Relaxed point defects in YMo6Se8 (R-3)

Each is one defect in a periodic cell, named by the atoms that it adds and removes. Nearby atoms may have rearranged, and its site needn't be the most stable one. Unless it was free, the lattice is the bulk crystal's, which may come from another functional.

One Se vacancy (Mo24Se31Y4, net moment 0.8 μB), relaxed in r2SCAN:
59
Lattice="0 10.9893 3.9391 9.517 -5.4947 3.9391 9.517 5.4947 -3.9391" pbc="T T T"
Se 7.824 2.459 -0.985
Se 12.993 5.546 -0.985
Se 7.735 8.479 -0.985
Mo 5.426 1.383 -0.882
Mo 14.904 1.365 -0.865
Mo 3.247 2.895 -0.865
Mo 12.72 2.894 -0.854
Mo 5.663 4.021 -0.854
Mo 15.124 4.007 -0.882
Mo 10.167 9.569 -0.854
Mo 8.002 11.094 -0.882
Mo 10.4 12.225 -0.865
Y 9.491 0.041 -0.002
Y 4.807 8.244 -0.002
Y 14.253 8.199 -0.002
Se 6.561 -0.322 0.944
Mo 8.649 4.279 0.896
Mo 11.004 5.35 0.896
Se 16.032 5.843 0.944
Mo 8.899 6.855 0.896
Se 5.958 10.963 0.944
Se 16.179 -0.301 0.991
Se 1.167 2.623 0.991
Se 10.692 2.721 0.972
Se 6.528 5.864 0.972
Se 11.331 7.899 0.972
Se 11.205 14.162 0.991
Se 4.777 2.761 1.137
Se 14.254 2.757 1.137
Se 9.52 10.966 1.137
Se 9.525 -0.028 2.795
Se 4.73 8.249 2.795
Se 14.295 8.263 2.795
Se 7.739 -3.1 2.956
Se 13.106 0.046 2.982
Se 7.698 3.071 2.996
Se 3.004 5.111 2.982
Se 12.526 5.131 2.996
Se 8.327 8.282 2.996
Se 17.85 8.252 2.956
Se 2.962 11.332 2.956
Se 12.441 11.327 2.982
Mo 10.159 4.099 3.098
Mo 7.988 5.636 3.098
Mo 10.404 6.748 3.098
Mo 8.64 -1.279 4.8
Mo 11.048 -0.173 4.807
Mo 8.883 1.367 4.793
Mo 3.843 7.002 4.807
Mo 13.409 7.009 4.793
Mo 6.26 8.108 4.793
Mo 15.822 8.122 4.8
Mo 4.09 9.641 4.8
Mo 13.66 9.654 4.807
Se 11.339 2.388 4.899
Se 5.915 5.47 4.899
Se 11.297 8.626 4.899
Se 9.517 5.495 5.109
Y 9.517 5.495 7.856
